Relaxed structures from a DFT study of the reaction O-H* + MoO2Cl2 → O-MoO2Cl* + HCl (first ligand exchange) on Si(111), with one OH on each top Si atom

They can include metastable forms and reference structures, such as a clean host or a free molecule. Learned potentials proposed many of the starting structures, and made any amorphous part.

A slab (Cl2H18MoO11Si54), relaxed in r2SCAN+rVV10 with the first 27 atoms held:
86
Lattice="11.531 0 0 -5.7655 9.9861 0 0 0 27.5" pbc="T T F"
H 1.922 1.11 6
H 5.765 1.11 6
H 9.609 1.11 6
H 0 4.439 6
H 3.843 4.439 6
H 7.687 4.439 6
H -1.922 7.767 6
H 1.922 7.767 6
H 5.765 7.767 6
Si 1.922 1.11 7.495
Si 5.765 1.11 7.495
Si 9.609 1.11 7.495
Si 0 4.438 7.495
Si 3.844 4.438 7.495
Si 7.687 4.438 7.495
Si -1.922 7.767 7.495
Si 1.922 7.767 7.495
Si 5.766 7.767 7.495
Si 0 0 8.28
Si 3.844 0 8.28
Si 7.687 0 8.28
Si -1.922 3.329 8.28
Si 1.922 3.329 8.28
Si 5.766 3.329 8.28
Si -3.844 6.657 8.28
Si 0 6.657 8.28
Si 3.844 6.657 8.28
Si 0.013 0.003 10.625
Si 7.672 0.006 10.611
Si -1.918 3.332 10.623
Si 1.928 3.331 10.627
Si 5.773 3.347 10.644
Si 3.846 6.636 10.626
Si -0.003 6.65 10.631
Si 7.678 6.658 10.645
Si -1.925 9.981 10.626
Si 3.836 8.871 11.324
Si 0.004 2.224 11.403
Si 3.854 2.215 11.395
Si 7.698 2.218 11.407
Si -1.929 5.545 11.421
Si 1.921 5.546 11.428
Si -3.84 8.875 11.445
Si -0.003 8.873 11.405
Si 5.763 5.562 11.493
Si 3.793 8.858 13.639
Si 3.872 2.19 13.734
Si 0.024 2.212 13.752
Si 7.705 2.193 13.756
Si -1.935 5.532 13.774
Si 1.922 5.523 13.787
Si -3.819 8.879 13.818
Si 0.001 8.866 13.753
Si 5.752 5.55 13.898
Si 5.792 1.086 14.544
Si 9.647 1.052 14.472
Si 1.913 7.747 14.529
Si 5.714 7.846 14.503
Si 1.949 1.123 14.561
Si -0.013 4.418 14.55
Si 3.82 4.369 14.582
Si 7.697 4.385 14.576
Si -1.886 7.744 14.57
O 9.768 0.698 16.117
O 5.856 0.997 16.202
O 1.942 1.112 16.22
O 3.742 4.072 16.213
O 7.716 4.139 16.221
O -0.02 4.291 16.21
O -1.695 7.745 16.214
O 1.95 7.71 16.191
O 5.462 8.226 16.186
H 4.962 9.068 16.31
H 2.26 1.92 16.64
H 1.606 8.491 16.64
H 10.012 1.417 16.711
H 5.981 1.836 16.66
H 7.686 4.954 16.744
H 0.04 5.122 16.695
H -2.479 7.484 16.719
H 3.944 4.803 16.818
O 7.377 6.771 17.18
O 4.742 6.141 17.804
Mo 5.989 7.245 18.071
Cl 5.427 9.359 18.802
Cl 6.67 6.648 20.151

A slab (Cl2H18MoO11Si54), relaxed in r2SCAN+rVV10 with the first 27 atoms held:
86
Lattice="11.531 0 0 -5.7655 9.9861 0 0 0 27.5" pbc="T T F"
H 1.922 1.11 6
H 5.765 1.11 6
H 9.609 1.11 6
H 0 4.439 6
H 3.843 4.439 6
H 7.687 4.439 6
H -1.922 7.767 6
H 1.922 7.767 6
H 5.765 7.767 6
Si 1.922 1.11 7.495
Si 5.765 1.11 7.495
Si 9.609 1.11 7.495
Si 0 4.438 7.495
Si 3.844 4.438 7.495
Si 7.687 4.438 7.495
Si -1.922 7.767 7.495
Si 1.922 7.767 7.495
Si 5.766 7.767 7.495
Si 0 0 8.28
Si 3.844 0 8.28
Si 7.687 0 8.28
Si -1.922 3.329 8.28
Si 1.922 3.329 8.28
Si 5.766 3.329 8.28
Si -3.844 6.657 8.28
Si 0 6.657 8.28
Si 3.844 6.657 8.28
Si 0.01 0 10.617
Si 3.845 0.007 10.631
Si 7.686 0.006 10.62
Si 1.922 3.328 10.636
Si 5.767 3.316 10.627
Si 9.601 3.337 10.644
Si -0.008 6.64 10.646
Si -3.816 6.67 10.628
Si 3.825 6.652 10.609
Si 5.774 5.559 11.316
Si -0.008 2.216 11.403
Si 3.843 2.223 11.438
Si 7.688 2.216 11.445
Si 1.922 5.541 11.447
Si -3.839 8.886 11.43
Si 0.004 8.871 11.386
Si 3.848 8.872 11.354
Si -1.928 5.542 11.501
Si 5.749 5.575 13.628
Si -0.024 2.187 13.748
Si 3.847 8.84 13.678
Si 0.025 8.862 13.721
Si 3.846 2.208 13.803
Si 7.689 2.187 13.82
Si 1.915 5.527 13.819
Si -3.836 8.881 13.79
Si -1.931 5.551 13.912
Si 9.613 1.021 14.541
Si 3.898 4.449 14.51
Si 7.594 4.439 14.505
Si 1.946 7.763 14.534
Si 5.759 7.751 14.501
Si 1.897 1.115 14.565
Si 5.763 1.066 14.566
Si 0.007 4.369 14.59
Si -1.887 7.823 14.58
O 9.626 0.699 16.171
O 5.838 1.011 16.225
O 1.834 1.063 16.225
O 0.112 4.149 16.237
O 4.213 4.468 16.164
O 7.181 4.488 16.194
O 5.679 7.57 16.155
O 2.032 7.751 16.194
O -1.739 8.066 16.213
H 6.21 4.45 16.34
H 5.203 0.42 16.648
H 4.024 5.302 16.614
H 2.26 8.599 16.594
H 1.532 1.871 16.655
H 5.579 8.387 16.657
H 9.405 1.434 16.767
H -0.385 4.776 16.778
H -1.985 7.323 16.783
O -2.184 5.535 17.307
O 8.768 2.848 17.679
Mo 8.316 4.422 18.095
Cl 6.179 4.873 18.834
Cl -2.391 4.557 20.202

A slab (Cl2H18MoO11Si54), relaxed in r2SCAN+rVV10 with the first 27 atoms held:
86
Lattice="11.531 0 0 -5.7655 9.9861 0 0 0 27.5" pbc="T T F"
H 1.922 1.11 6
H 5.765 1.11 6
H 9.609 1.11 6
H 0 4.439 6
H 3.843 4.439 6
H 7.687 4.439 6
H -1.922 7.767 6
H 1.922 7.767 6
H 5.765 7.767 6
Si 1.922 1.11 7.495
Si 5.765 1.11 7.495
Si 9.609 1.11 7.495
Si 0 4.438 7.495
Si 3.844 4.438 7.495
Si 7.687 4.438 7.495
Si -1.922 7.767 7.495
Si 1.922 7.767 7.495
Si 5.766 7.767 7.495
Si 0 0 8.28
Si 3.844 0 8.28
Si 7.687 0 8.28
Si -1.922 3.329 8.28
Si 1.922 3.329 8.28
Si 5.766 3.329 8.28
Si -3.844 6.657 8.28
Si 0 6.657 8.28
Si 3.844 6.657 8.28
Si 3.846 0 10.62
Si 7.689 0.009 10.622
Si 1.921 3.334 10.632
Si 5.771 3.319 10.628
Si 9.595 3.34 10.644
Si -0.002 6.636 10.648
Si -3.818 6.67 10.634
Si 3.824 6.651 10.614
Si -5.756 9.983 10.616
Si 5.771 5.561 11.335
Si -0.01 2.216 11.383
Si 3.843 2.216 11.405
Si -3.836 8.889 11.428
Si 0.007 8.869 11.375
Si 3.848 8.871 11.363
Si 7.687 2.217 11.458
Si -1.926 5.545 11.504
Si 1.926 5.54 11.468
Si -0.031 2.193 13.72
Si 5.758 5.588 13.654
Si 3.85 8.84 13.69
Si 0.031 8.858 13.704
Si 3.845 2.196 13.753
Si 7.683 2.192 13.842
Si -3.832 8.895 13.788
Si 1.933 5.529 13.852
Si -1.922 5.557 13.918
Si 9.618 1.027 14.539
Si 1.894 1.141 14.543
Si 3.923 4.418 14.506
Si 7.605 4.449 14.522
Si 5.772 7.771 14.52
Si 5.747 1.057 14.556
Si 0.015 4.365 14.586
Si -1.884 7.833 14.575
Si 1.944 7.774 14.55
O 4.345 4.435 16.135
O 9.672 0.721 16.172
O 5.751 0.992 16.217
O 1.844 1.214 16.208
O 0.115 4.095 16.23
O 7.204 4.531 16.21
O 5.75 7.64 16.174
O 1.974 7.827 16.206
O -1.731 8.09 16.207
H 6.229 4.533 16.359
H 5.225 0.275 16.595
H 1.238 1.875 16.563
H 2.327 8.64 16.586
H 3.846 3.884 16.746
H 5.616 8.461 16.659
H 9.427 1.453 16.764
H -0.361 4.725 16.787
H -1.948 7.342 16.783
O -2.14 5.547 17.317
O 8.784 2.859 17.661
Mo 8.351 4.434 18.095
Cl 6.225 4.881 18.86
Cl -2.335 4.537 20.198

A slab (Cl2H18MoO11Si54), relaxed in r2SCAN+rVV10 with the first 27 atoms held:
86
Lattice="11.531 0 0 -5.7655 9.9861 0 0 0 27.5" pbc="T T F"
H 1.922 1.11 6
H 5.765 1.11 6
H 9.609 1.11 6
H 0 4.439 6
H 3.844 4.439 6
H 7.687 4.439 6
H -1.922 7.768 6
H 1.922 7.768 6
H 5.765 7.768 6
Si 1.922 1.11 7.495
Si 5.766 1.11 7.495
Si 9.609 1.11 7.495
Si 0 4.438 7.495
Si 3.844 4.438 7.495
Si 7.687 4.438 7.495
Si -1.922 7.767 7.495
Si 1.922 7.767 7.495
Si 5.766 7.767 7.495
Si 0 0 8.28
Si 3.844 0 8.28
Si 7.687 0 8.28
Si -1.922 3.329 8.28
Si 1.922 3.329 8.28
Si 5.766 3.329 8.28
Si -3.844 6.658 8.28
Si 0 6.658 8.28
Si 3.844 6.658 8.28
Si 0.002 0.006 10.631
Si 3.845 0.005 10.628
Si 7.697 0.02 10.642
Si 1.92 3.319 10.63
Si 5.77 3.305 10.628
Si 9.6 3.329 10.647
Si -3.829 6.663 10.624
Si -0.006 6.653 10.622
Si 3.833 6.666 10.606
Si 5.76 5.542 11.316
Si -0.006 2.222 11.434
Si 3.843 2.218 11.438
Si -1.919 5.547 11.445
Si 1.922 5.545 11.38
Si -3.841 8.881 11.412
Si 0.009 8.875 11.38
Si 3.85 8.873 11.412
Si 7.687 2.233 11.501
Si 5.722 5.524 13.628
Si 1.919 5.523 13.717
Si 0.02 8.849 13.713
Si -0.015 2.197 13.794
Si 3.843 2.191 13.803
Si -1.906 5.542 13.818
Si 3.849 8.841 13.765
Si -3.826 8.863 13.765
Si 7.677 2.214 13.909
Si 3.838 4.426 14.517
Si 7.63 4.508 14.515
Si 1.923 7.721 14.518
Si 5.79 7.701 14.473
Si 5.744 1.032 14.586
Si 9.62 1.043 14.592
Si 1.908 1.084 14.566
Si 0.031 4.413 14.562
Si -1.891 7.774 14.553
O 5.882 7.34 16.119
O 5.678 0.715 16.214
O 9.667 0.772 16.226
O 1.894 0.945 16.224
O 0.179 4.346 16.216
O 3.878 4.42 16.178
O 7.364 4.884 16.188
O 1.91 7.564 16.181
O -1.839 7.755 16.214
H 6.89 5.738 16.31
H 3.774 5.277 16.607
H -1.603 8.596 16.624
H 1.802 1.767 16.718
H 0.293 5.192 16.663
H 6.079 8.064 16.725
H 1.912 8.391 16.676
H 5.793 1.469 16.819
H 9.582 1.578 16.763
O 9.062 3.238 17.252
O 6.368 2.893 17.793
Mo 7.73 3.846 18.111
Cl 7.421 6.035 18.801
Cl 8.267 3.18 20.212

A slab (H18O9Si54), relaxed in r2SCAN+rVV10 with the first 27 atoms held:
81
Lattice="11.531 0 0 -5.7655 9.9861 0 0 0 27.5" pbc="T T F"
H 1.922 1.11 6
H 5.765 1.11 6
H 9.609 1.11 6
H 0 4.439 6
H 3.844 4.439 6
H 7.687 4.439 6
H -1.922 7.768 6
H 1.922 7.768 6
H 5.765 7.768 6
Si 1.922 1.11 7.495
Si 5.766 1.11 7.495
Si 9.609 1.11 7.495
Si 0 4.438 7.495
Si 3.844 4.438 7.495
Si 7.687 4.438 7.495
Si -1.922 7.767 7.495
Si 1.922 7.767 7.495
Si 5.766 7.767 7.495
Si 0 0 8.28
Si 3.844 0 8.28
Si 7.687 0 8.28
Si -1.922 3.329 8.28
Si 1.922 3.329 8.28
Si 5.766 3.329 8.28
Si -3.844 6.658 8.28
Si 0 6.658 8.28
Si 3.844 6.658 8.28
Si 3.842 0 10.626
Si 11.527 0.004 10.63
Si -1.924 3.333 10.631
Si 1.92 3.329 10.625
Si 5.771 3.326 10.628
Si -3.845 6.661 10.631
Si -0.001 6.658 10.626
Si 3.85 6.656 10.629
Si 1.928 9.983 10.629
Si -0.002 2.224 11.415
Si 3.845 2.22 11.402
Si 7.691 2.213 11.419
Si 1.924 5.549 11.402
Si 5.77 5.542 11.421
Si -1.923 5.554 11.419
Si -3.847 8.882 11.415
Si 0.001 8.878 11.402
Si 3.847 8.871 11.424
Si 1.924 5.525 13.75
Si -0.007 2.214 13.769
Si 3.845 2.197 13.751
Si 7.681 2.209 13.775
Si -1.928 5.543 13.775
Si 5.76 5.537 13.778
Si -3.852 8.872 13.769
Si 0 8.854 13.75
Si 3.836 8.866 13.784
Si 1.918 1.103 14.541
Si 5.761 1.076 14.535
Si 0 4.431 14.543
Si 3.839 4.404 14.535
Si 1.914 7.732 14.536
Si -1.927 7.763 14.543
Si 9.602 1.105 14.551
Si 7.681 4.43 14.551
Si 5.759 7.759 14.553
O 5.732 0.929 16.2
O 1.92 1.042 16.212
O 9.528 1.154 16.219
O 3.812 4.256 16.201
O 0.01 4.371 16.213
O 7.608 4.461 16.219
O 1.875 7.58 16.201
O -1.93 7.712 16.213
O 5.689 7.792 16.221
H 2.065 1.892 16.644
H 0.171 5.219 16.643
H -1.808 8.568 16.64
H 10.309 0.818 16.672
H 5.739 1.759 16.689
H 8.392 4.123 16.667
H 3.83 5.085 16.691
H 6.477 7.468 16.67
H 1.848 8.408 16.692

A slab (ClH17MoO11Si54), relaxed in r2SCAN+rVV10 with the first 27 atoms held:
84
Lattice="11.531 0 0 -5.7655 9.9861 0 0 0 27.5" pbc="T T F"
H 1.922 1.11 6
H 5.765 1.11 6
H 9.609 1.11 6
H 0 4.439 6
H 3.843 4.439 6
H 7.687 4.439 6
H -1.922 7.767 6
H 1.922 7.767 6
H 5.765 7.767 6
Si 1.922 1.11 7.495
Si 5.765 1.11 7.495
Si 9.609 1.11 7.495
Si 0 4.438 7.495
Si 3.844 4.438 7.495
Si 7.687 4.438 7.495
Si -1.922 7.767 7.495
Si 1.922 7.767 7.495
Si 5.766 7.767 7.495
Si 0 0 8.28
Si 3.844 0 8.28
Si 7.687 0 8.28
Si -1.922 3.329 8.28
Si 1.922 3.329 8.28
Si 5.766 3.329 8.28
Si -3.844 6.657 8.28
Si 0 6.657 8.28
Si 3.844 6.657 8.28
Si 3.842 0.006 10.63
Si -1.925 3.332 10.635
Si 1.922 3.326 10.632
Si 5.766 3.323 10.632
Si -3.839 6.666 10.632
Si 0 6.655 10.624
Si 3.837 6.654 10.622
Si -5.759 9.984 10.626
Si 1.927 9.985 10.621
Si -0.004 2.216 11.41
Si 3.844 2.222 11.433
Si 7.69 2.21 11.425
Si 1.918 5.545 11.417
Si -1.92 5.554 11.428
Si 5.764 5.55 11.391
Si -3.839 8.881 11.435
Si 0.004 8.876 11.386
Si 3.849 8.873 11.396
Si 5.733 5.55 13.737
Si 3.847 8.847 13.739
Si 0.019 8.867 13.723
Si -0.009 2.19 13.76
Si 3.846 2.204 13.794
Si 7.699 2.175 13.789
Si 1.916 5.529 13.772
Si -1.9 5.565 13.796
Si -3.834 8.868 13.797
Si 7.67 4.431 14.431
Si 1.926 7.746 14.533
Si 5.768 7.749 14.549
Si 1.913 1.102 14.564
Si 5.769 1.077 14.557
Si 9.624 1.05 14.571
Si 0.004 4.392 14.551
Si 3.839 4.422 14.561
Si -1.885 7.796 14.572
O 7.603 4.454 16.127
O 9.637 0.806 16.21
O 1.885 1.036 16.226
O 5.864 1.024 16.217
O 0.007 4.196 16.206
O 3.854 4.376 16.221
O 1.943 7.649 16.195
O 5.734 7.603 16.209
O -1.724 7.968 16.21
H 5.173 0.511 16.651
H 1.731 1.875 16.675
H 3.884 5.232 16.664
H 5.686 8.431 16.7
H 2.006 8.49 16.661
H 9.548 1.559 16.817
H -0.045 4.983 16.76
H -1.915 7.232 16.812
Mo 8.322 4.456 17.795
O -2.024 5.682 17.854
O 9.087 2.967 18.057
Cl 6.745 4.83 19.36

A slab (ClH17MoO11Si54), relaxed in r2SCAN+rVV10 with the first 27 atoms held:
84
Lattice="11.531 0 0 -5.7655 9.9861 0 0 0 27.5" pbc="T T F"
H 1.922 1.11 6
H 5.765 1.11 6
H 9.609 1.11 6
H 0 4.439 6
H 3.843 4.439 6
H 7.687 4.439 6
H -1.922 7.767 6
H 1.922 7.767 6
H 5.765 7.767 6
Si 1.922 1.11 7.495
Si 5.765 1.11 7.495
Si 9.609 1.11 7.495
Si 0 4.438 7.495
Si 3.844 4.438 7.495
Si 7.687 4.438 7.495
Si -1.922 7.767 7.495
Si 1.922 7.767 7.495
Si 5.766 7.767 7.495
Si 0 0 8.28
Si 3.844 0 8.28
Si 7.687 0 8.28
Si -1.922 3.329 8.28
Si 1.922 3.329 8.28
Si 5.766 3.329 8.28
Si -3.844 6.657 8.28
Si 0 6.657 8.28
Si 3.844 6.657 8.28
Si 0.009 0.005 10.628
Si 7.682 0.007 10.622
Si 1.921 3.333 10.628
Si 5.769 3.327 10.625
Si 9.607 3.33 10.634
Si 0 6.649 10.629
Si 3.84 6.655 10.629
Si 7.686 6.655 10.637
Si -1.917 9.98 10.622
Si 0.002 2.222 11.416
Si 3.846 2.214 11.387
Si 7.686 2.22 11.428
Si -1.922 5.547 11.429
Si 1.923 5.548 11.432
Si 5.759 5.543 11.421
Si -3.835 8.877 11.422
Si 0.005 8.868 11.402
Si 3.843 8.884 11.383
Si 3.859 2.199 13.724
Si 0.016 8.868 13.747
Si 3.815 8.892 13.725
Si 0.011 2.205 13.77
Si 7.69 2.219 13.788
Si -1.911 5.548 13.789
Si 1.929 5.532 13.794
Si 5.754 5.518 13.785
Si -3.804 8.88 13.785
Si 5.754 7.783 14.421
Si 5.772 1.093 14.541
Si 1.931 7.752 14.549
Si 1.947 1.115 14.551
Si 9.619 1.1 14.552
Si 0.003 4.412 14.559
Si 3.835 4.385 14.569
Si 7.703 4.443 14.565
Si -1.879 7.767 14.581
O 5.695 7.836 16.115
O 9.615 0.943 16.207
O 2.018 1.071 16.214
O 5.83 1.091 16.204
O 3.784 4.148 16.207
O 0 4.251 16.218
O 7.801 4.521 16.224
O 1.98 7.689 16.212
O -1.693 7.87 16.222
H 5.085 0.662 16.642
H 2.09 1.933 16.641
H 9.731 1.754 16.713
H 7.047 4.211 16.737
H 0.014 5.068 16.727
H 1.932 8.538 16.665
H 4.247 4.745 16.815
H -2.408 7.593 16.818
Mo 6.042 7.245 17.797
O 5.517 5.626 17.895
O -3.814 7.282 18.05
Cl 4.981 8.508 19.331

A slab (ClH17MoO11Si54), relaxed in r2SCAN+rVV10 with the first 27 atoms held:
84
Lattice="11.531 0 0 -5.7655 9.9861 0 0 0 27.5" pbc="T T F"
H 1.922 1.11 6
H 5.765 1.11 6
H 9.609 1.11 6
H 0 4.439 6
H 3.843 4.439 6
H 7.687 4.439 6
H -1.922 7.767 6
H 1.922 7.767 6
H 5.765 7.767 6
Si 1.922 1.11 7.495
Si 5.765 1.11 7.495
Si 9.609 1.11 7.495
Si 0 4.438 7.495
Si 3.844 4.438 7.495
Si 7.687 4.438 7.495
Si -1.922 7.767 7.495
Si 1.922 7.767 7.495
Si 5.766 7.767 7.495
Si 0 0 8.28
Si 3.844 0 8.28
Si 7.687 0 8.28
Si -1.922 3.329 8.28
Si 1.922 3.329 8.28
Si 5.766 3.329 8.28
Si -3.844 6.657 8.28
Si 0 6.657 8.28
Si 3.844 6.657 8.28
Si 3.851 -0.001 10.619
Si 11.526 0.006 10.634
Si -1.918 3.331 10.629
Si 1.917 3.33 10.623
Si 5.771 3.333 10.624
Si -0.003 6.654 10.633
Si 3.846 6.655 10.636
Si 7.684 6.656 10.634
Si 1.919 9.98 10.624
Si 0.002 2.224 11.428
Si 3.846 2.221 11.379
Si 7.691 2.213 11.393
Si -1.928 5.547 11.427
Si 1.924 5.545 11.415
Si 5.766 5.544 11.441
Si -3.838 8.884 11.398
Si 0 8.873 11.418
Si 3.839 8.875 11.423
Si 3.861 2.202 13.713
Si 7.692 2.187 13.734
Si -3.8 8.896 13.747
Si 0.007 2.21 13.786
Si -1.938 5.526 13.785
Si 1.917 5.533 13.767
Si 5.764 5.513 13.816
Si -0.003 8.869 13.773
Si 3.806 8.876 13.786
Si 5.786 7.791 14.423
Si 1.951 1.118 14.547
Si 5.768 1.102 14.538
Si 9.613 1.105 14.565
Si -0.006 4.427 14.557
Si 3.816 4.385 14.554
Si 7.691 4.372 14.573
Si -1.912 7.739 14.557
Si 1.889 7.738 14.577
O 5.845 7.881 16.126
O 2.028 1.034 16.204
O 5.727 1.044 16.196
O 9.596 1.02 16.222
O 3.771 4.126 16.199
O 7.701 4.088 16.209
O -0.017 4.351 16.221
O -1.911 7.639 16.22
O 1.714 7.737 16.221
H 2.273 1.856 16.644
H 5.892 1.879 16.648
H 9.531 1.861 16.687
H -0.168 5.19 16.671
H -1.643 8.438 16.689
H 7.462 4.79 16.833
H 3.657 4.891 16.783
H 2.426 7.379 16.772
O 3.881 6.595 17.715
Mo 5.476 7.22 17.77
O 6.523 5.917 18.048
Cl 5.68 8.769 19.386

A slab (ClH17MoO11Si54), relaxed in r2SCAN+rVV10 with the first 27 atoms held:
84
Lattice="11.531 0 0 -5.7655 9.9861 0 0 0 27.5" pbc="T T F"
H 1.922 1.11 6
H 5.765 1.11 6
H 9.609 1.11 6
H 0 4.439 6
H 3.844 4.439 6
H 7.687 4.439 6
H -1.922 7.768 6
H 1.922 7.768 6
H 5.765 7.768 6
Si 1.922 1.11 7.495
Si 5.766 1.11 7.495
Si 9.609 1.11 7.495
Si 0 4.438 7.495
Si 3.844 4.438 7.495
Si 7.687 4.438 7.495
Si -1.922 7.767 7.495
Si 1.922 7.767 7.495
Si 5.766 7.767 7.495
Si 0 0 8.28
Si 3.844 0 8.28
Si 7.687 0 8.28
Si -1.922 3.329 8.28
Si 1.922 3.329 8.28
Si 5.766 3.329 8.28
Si -3.844 6.658 8.28
Si 0 6.658 8.28
Si 3.844 6.658 8.28
Si 3.843 0.006 10.631
Si 7.691 0 10.62
Si 1.922 3.326 10.632
Si 5.766 3.324 10.634
Si 9.606 3.332 10.635
Si -3.84 6.666 10.633
Si 0 6.656 10.625
Si 3.837 6.653 10.62
Si -5.757 9.985 10.625
Si -0.004 2.216 11.41
Si 3.844 2.222 11.434
Si 7.69 2.211 11.427
Si 1.917 5.546 11.416
Si -1.92 5.554 11.429
Si 5.764 5.551 11.395
Si -3.838 8.882 11.435
Si 0.004 8.877 11.39
Si 3.849 8.873 11.386
Si 5.73 5.551 13.743
Si 3.847 8.847 13.724
Si 0.018 8.866 13.728
Si -0.009 2.19 13.76
Si 3.847 2.205 13.796
Si 7.699 2.174 13.792
Si 1.913 5.531 13.769
Si -1.903 5.563 13.797
Si -3.834 8.868 13.797
Si 7.666 4.43 14.433
Si 0.003 4.392 14.549
Si 1.931 7.748 14.529
Si 5.764 7.756 14.545
Si 9.625 1.044 14.566
Si 1.913 1.102 14.565
Si 5.769 1.077 14.563
Si 3.834 4.423 14.562
Si -1.886 7.794 14.575
O 7.601 4.45 16.13
O 9.645 0.781 16.203
O 1.879 1.038 16.227
O 5.865 1.032 16.223
O 0.012 4.2 16.205
O 3.84 4.378 16.223
O 5.718 7.642 16.207
O 1.971 7.656 16.192
O -1.719 7.959 16.214
H 5.18 0.511 16.66
H 1.716 1.877 16.673
H 3.829 5.234 16.665
H 2.085 8.497 16.65
H 5.642 8.483 16.672
H 9.563 1.53 16.816
H -0.048 4.988 16.757
H -1.939 7.232 16.815
Mo 8.334 4.41 17.791
O -2.04 5.659 17.875
O 9.136 2.932 18.004
Cl 6.764 4.683 19.381

A slab (ClH17MoO11Si54), relaxed in r2SCAN+rVV10 with the first 27 atoms held:
84
Lattice="11.531 0 0 -5.7655 9.9861 0 0 0 27.5" pbc="T T F"
H 1.922 1.11 6
H 5.765 1.11 6
H 9.609 1.11 6
H 0 4.439 6
H 3.844 4.439 6
H 7.687 4.439 6
H -1.922 7.768 6
H 1.922 7.768 6
H 5.765 7.768 6
Si 1.922 1.11 7.495
Si 5.766 1.11 7.495
Si 9.609 1.11 7.495
Si 0 4.438 7.495
Si 3.844 4.438 7.495
Si 7.687 4.438 7.495
Si -1.922 7.767 7.495
Si 1.922 7.767 7.495
Si 5.766 7.767 7.495
Si 0 0 8.28
Si 3.844 0 8.28
Si 7.687 0 8.28
Si -1.922 3.329 8.28
Si 1.922 3.329 8.28
Si 5.766 3.329 8.28
Si -3.844 6.658 8.28
Si 0 6.658 8.28
Si 3.844 6.658 8.28
Si -0.004 0.009 10.633
Si -1.92 3.335 10.63
Si 1.915 3.327 10.624
Si 5.762 3.328 10.621
Si 0 6.656 10.632
Si 3.848 6.661 10.635
Si 7.688 6.652 10.633
Si -1.913 9.983 10.621
Si 1.922 9.984 10.625
Si -0.003 2.225 11.432
Si 3.839 2.216 11.39
Si 7.685 2.219 11.389
Si 1.928 5.544 11.407
Si 5.766 5.54 11.425
Si -1.92 5.551 11.435
Si -3.84 8.88 11.392
Si 0.006 8.874 11.418
Si 3.843 8.883 11.432
Si 3.838 2.19 13.73
Si 7.667 2.211 13.728
Si -3.806 8.879 13.738
Si -0.009 2.21 13.794
Si -1.92 5.534 13.797
Si 1.936 5.518 13.755
Si 5.758 5.503 13.79
Si 0.011 8.861 13.773
Si 3.824 8.895 13.802
Si 5.79 7.76 14.428
Si 1.92 1.095 14.547
Si 5.756 1.093 14.532
Si 9.573 1.143 14.573
Si 0.016 4.43 14.563
Si 3.833 4.377 14.567
Si 7.689 4.408 14.562
Si 1.921 7.717 14.552
Si -1.909 7.753 14.562
O 5.863 7.778 16.125
O 1.953 0.964 16.208
O 5.721 1.001 16.195
O 9.422 1.315 16.212
O 3.816 4.125 16.206
O 0.055 4.365 16.225
O 7.592 4.359 16.222
O 1.906 7.508 16.205
O -1.92 7.71 16.222
H 2.001 1.799 16.687
H 5.62 1.844 16.653
H 8.282 3.847 16.659
H 0.245 5.2 16.669
H -1.889 8.567 16.663
H 9.597 0.57 16.807
H 3.916 4.875 16.815
H 2.039 8.278 16.769
Mo 5.121 7.768 17.781
O 3.919 8.98 17.818
O 4.362 6.272 18.023
Cl 6.671 8.147 19.37
